Relaxed structures from a DFT study of the aqueous cleavage of the Si-Si bond of SiH(SiH3)2-SiH3 (a cluster model of silicon) by F⁻; 3 further explicit waters

They can include metastable forms and fragments. Learned potentials proposed many of the starting structures.

The reactants' complex (1 F, 16 H, 3 O and 4 Si atoms, charge -1, singlet), relaxed in B3LYP-D4 in a continuum of water:
24
pbc="F F F"
Si -1.002 2.107 1.072
Si -0.181 1.558 -1.054
Si -1.476 -0.13 -2.039
Si 2.078 0.943 -0.951
F 0.035 -0.786 0.584
O 1.518 -0.706 2.727
O 1.09 -2.942 -0.438
O -2.104 -1.887 1.585
H -1.471 3.523 1.104
H 0.045 1.973 2.116
H -2.161 1.258 1.45
H -0.285 2.778 -1.917
H -2.149 0.377 -3.27
H -0.648 -1.294 -2.445
H -2.547 -0.604 -1.125
H 2.31 -0.408 -1.524
H 2.918 1.896 -1.734
H 2.591 0.96 0.443
H 0.958 -0.709 1.904
H 2.215 -0.062 2.539
H 1.699 -2.638 -1.126
H 0.694 -2.104 -0.074
H -2.827 -1.655 0.985
H -1.303 -1.447 1.189

The products' complex (1 F, 16 H, 3 O and 4 Si atoms, charge -1, singlet), relaxed in B3LYP-D4 in a continuum of water:
24
pbc="F F F"
Si -1.592 0.151 -1.833
Si -0.769 1.2 0.112
Si -0.825 0.067 2.179
Si -0.367 -3.304 -0.019
F -2.448 1.806 0.442
O 0.994 0.742 -0.234
O 1.994 1.926 -2.448
O 2.782 1.816 1.49
H -1.744 1.135 -2.948
H -0.698 -0.926 -2.353
H -2.936 -0.464 -1.639
H -0.317 2.618 0.059
H -0.512 0.999 3.306
H 0.17 -1.042 2.276
H -2.158 -0.525 2.49
H -1.537 -2.417 0.191
H -0.161 -4.144 1.186
H -0.613 -4.174 -1.196
H 1.17 -0.209 -0.299
H 0.84 -2.477 -0.26
H 1.641 1.494 -1.626
H 2.556 2.645 -2.126
H 2.118 1.406 0.874
H 2.414 1.675 2.375

An intermediate (1 F, 16 H, 3 O and 4 Si atoms, charge -1, singlet), relaxed in B3LYP-D4 in a continuum of water:
24
pbc="F F F"
Si -1.488 0.165 -2.743
Si -0.594 1.67 -1.178
Si -1.077 1.475 1.118
Si -0.625 -2.434 0.462
F -1.765 2.887 -1.509
O 1.004 0.163 -0.886
O 2.207 -1.374 2.067
O 3.012 0.904 0.798
H -2.912 -0.114 -2.408
H -1.484 0.82 -4.084
H -0.772 -1.129 -2.867
H 0.594 2.468 -1.557
H -2.11 0.432 1.358
H -1.638 2.764 1.617
H 0.11 1.149 1.949
H -1.271 -2.777 1.8
H -0.525 -3.851 -0.09
H -1.891 -2.015 -0.272
H 0.677 -0.661 -0.418
H 1.748 0.501 -0.321
H 1.409 -1.598 1.516
H 1.857 -1.261 2.965
H 2.782 0.132 1.375
H 2.753 1.686 1.309

An intermediate (1 F, 16 H, 3 O and 4 Si atoms, charge -1, singlet), relaxed in B3LYP-D4 in a continuum of water:
24
pbc="F F F"
Si -0.303 -0.336 -3.368
Si -0.215 0.568 -1.203
Si 1.919 0.567 -0.218
Si -0.221 -2.706 -0.024
F -0.566 2.204 -1.394
O -0.15 3.202 1.369
O -0.093 -1.198 2.974
O -1.507 1.13 2.608
H -1.451 -1.267 -3.516
H -0.454 0.745 -4.385
H 0.952 -1.071 -3.665
H -1.323 0.148 -0.316
H 2.798 -0.413 -0.908
H 2.541 1.913 -0.351
H 1.865 0.221 1.224
H 0.609 -3.759 -0.757
H 0.231 -1.544 -0.949
H -1.524 -2.958 -0.778
H -0.627 2.46 1.81
H -0.374 3.116 0.429
H 0.843 -0.952 3.052
H -0.13 -1.737 2.13
H -0.993 0.294 2.743
H -1.825 1.374 3.49
